Relaxed structures from a DFT study of perovskite SrTiO3 with 3 Ba for Sr in 4 formula units; lowest arrangement found, (001) film at 0% biaxial strain

They can include metastable forms, forms that only their symmetry keeps from distorting, and reference structures, such as a clean host or a free molecule. Many lattices were held, and may come from another functional. Learned potentials proposed many of the starting structures, and made any amorphous part.

A crystal, started in the perovskite structure (Ba3SrTi4O12), relaxed in PBEsol while clamped as a (001) film:
{"group": "Pm", "cell": {"a": 5.608, "b": 5.608, "c": 7.929, "beta": 90.17}, "sites": [["Ba", "1a", 0.4971, 0, 0.0027], ["Ba", "1a", 0.4971, 0, 0.5031], ["Ba", "1b", 0.9966, 0.5, 0.5031], ["O", "1a", 0.0071, 0, 0.4944], ["O", "1a", 0.0076, 0, 0.9962], ["O", "1b", 0.5067, 0.5, 0.4945], ["O", "1b", 0.5123, 0.5, 0.9961], ["O", "2c", 0.2577, 0.2542, 0.2437], ["O", "2c", 0.2588, 0.2535, 0.7509], ["O", "2c", 0.7618, 0.2494, 0.7511], ["O", "2c", 0.7621, 0.2499, 0.2435], ["Sr", "1b", 0.9898, 0.5, 0.0055], ["Ti", "1a", 0.9873, 0, 0.2555], ["Ti", "1a", 0.9878, 0, 0.7603], ["Ti", "1b", 0.486, 0.5, 0.2552], ["Ti", "1b", 0.4868, 0.5, 0.7601]]}

A crystal, started in the perovskite structure (Ba3SrTi4O12), relaxed in r2SCAN+rVV10 while clamped as a (001) film:
{"group": "Pm", "cell": {"a": 5.626, "b": 5.626, "c": 7.953, "beta": 90.18}, "sites": [["Ba", "1a", 0.4974, 0, 0.5029], ["Ba", "1a", 0.4974, 0, 0.0026], ["Ba", "1b", 0.9968, 0.5, 0.5029], ["O", "1a", 0.0067, 0, 0.4939], ["O", "1a", 0.0075, 0, 0.9958], ["O", "1b", 0.5063, 0.5, 0.4939], ["O", "1b", 0.5117, 0.5, 0.9958], ["O", "2c", 0.2578, 0.255, 0.2435], ["O", "2c", 0.2587, 0.2543, 0.7514], ["O", "2c", 0.7622, 0.249, 0.7517], ["O", "2c", 0.7626, 0.2494, 0.2434], ["Sr", "1b", 0.991, 0.5, 0.0051], ["Ti", "1a", 0.9867, 0, 0.2555], ["Ti", "1a", 0.9873, 0, 0.7609], ["Ti", "1b", 0.4854, 0.5, 0.2553], ["Ti", "1b", 0.4863, 0.5, 0.7606]]}
